Relaxed surfaces of MgZr3Pd12 (P4/mmm)

Miller indices refer to the conventional cell with roughly a = 4.0 Å, c = 16.0 Å. A slab's termination, or an adsorbate's site, needn't be the most stable one. Unless it was free, the lattice is the bulk crystal's, which may come from another functional.

A (213) slab (7 Mg, 84 Pd and 21 Zr atoms), relaxed in r2SCAN with the first 42 atoms held:
112
Lattice="8.9216 0 0 -1.7843 16.7768 0 0 0 26.838" pbc="T T F"
Pd 7.137 5.014 11.306
Pd 6.245 13.401 11.307
Pd 4.461 15.563 11.52
Zr 5.353 7.082 11.551
Pd 4.461 0.963 11.728
Pd 3.569 9.354 11.728
Pd 2.676 3.131 11.94
Zr 1.784 11.52 11.94
Pd 0.892 5.299 12.151
Pd 0 13.685 12.152
Zr 7.137 15.957 12.329
Pd 8.029 7.476 12.36
Pd 7.137 1.248 12.574
Pd 6.245 9.639 12.573
Mg 5.353 3.416 12.785
Pd 4.461 11.804 12.785
Pd 3.569 5.584 12.997
Pd 2.676 13.97 12.998
Zr 1.784 7.651 13.242
Pd 0.892 16.133 13.211
Pd 0.892 1.533 13.419
Pd 0 9.923 13.419
Pd 8.029 3.701 13.631
Zr 7.137 12.089 13.631
Pd 6.245 5.868 13.842
Pd 5.353 14.255 13.843
Zr 3.569 16.527 14.02
Pd 4.461 8.045 14.051
Pd 3.569 1.817 14.265
Pd 2.676 10.208 14.264
Mg 1.784 3.985 14.476
Pd 0.892 12.374 14.476
Pd 0 6.153 14.688
Pd -0.892 14.539 14.689
Zr 7.137 8.221 14.933
Pd 6.245 16.702 14.902
Pd 6.245 2.102 15.11
Pd 5.353 10.493 15.11
Pd 4.461 4.27 15.322
Zr 3.569 12.658 15.322
Pd 2.676 6.438 15.534
Pd 1.784 14.824 15.534
Pd -0.827 7.976 7.661
Pd 6.307 10.141 7.814
Mg 7.196 1.762 7.911
Pd 4.523 12.326 8.026
Pd 5.358 3.927 8.066
Pd 2.707 14.45 8.25
Zr 3.612 5.972 8.358
Pd 1.796 8.143 8.413
Pd 0.904 16.664 8.489
Pd 0.875 2.036 8.715
Zr -0.066 10.35 8.687
Pd 8.065 4.213 8.836
Pd 7.153 12.562 8.782
Pd 6.215 6.364 8.954
Pd 5.405 0.13 9.14
Zr 5.297 14.734 9.076
Pd 4.448 8.465 9.18
Mg 3.595 2.291 9.366
Pd 2.644 10.661 9.384
Pd 1.822 4.479 9.549
Pd 0.891 12.801 9.608
Zr 0.013 6.553 9.839
Pd -0.908 14.987 9.82
Pd 8.033 0.339 9.979
Pd 7.11 8.759 10.068
Zr 5.365 10.97 10.189
Pd 6.257 2.546 10.273
Pd 4.447 4.716 10.497
Pd 3.535 13.098 10.472
Zr 1.783 15.383 10.623
Pd 2.678 6.901 10.693
Pd 1.767 0.674 10.913
Pd 0.894 9.071 10.904
Mg -0.012 2.856 11.113
Pd -0.889 11.237 11.118
Zr 1.773 0.29 15.749
Pd 0.893 8.62 15.735
Pd 0.005 2.378 15.938
Pd -0.883 10.776 15.942
Mg 7.145 4.537 16.127
Pd 6.252 12.955 16.145
Pd 5.379 6.737 16.345
Pd 4.478 15.115 16.357
Pd 4.47 0.504 16.579
Zr 3.566 8.788 16.634
Pd 2.68 2.688 16.75
Pd 1.744 11.121 16.845
Pd 0.887 4.848 16.981
Zr -0.009 13.23 17.047
Pd 8.03 7.04 17.279
Pd 7.112 15.348 17.313
Zr 7.15 0.869 17.405
Pd 6.278 9.187 17.466
Pd 5.316 2.906 17.715
Pd 4.445 11.395 17.665
Pd 2.701 13.515 17.844
Mg 3.563 5.1 17.869
Pd 0.875 15.698 18.039
Pd 1.749 7.279 18.063
Zr 0.06 9.379 18.135
Pd 0.877 0.993 18.268
Pd 7.985 3.175 18.38
Pd 7.139 11.657 18.388
Pd 6.199 5.35 18.495
Zr 5.356 13.801 18.512
Pd 4.438 7.521 18.77
Pd 3.59 15.995 18.797
Zr 3.502 1.479 18.899
Pd 2.618 9.735 18.987
Pd 1.797 3.403 19.185
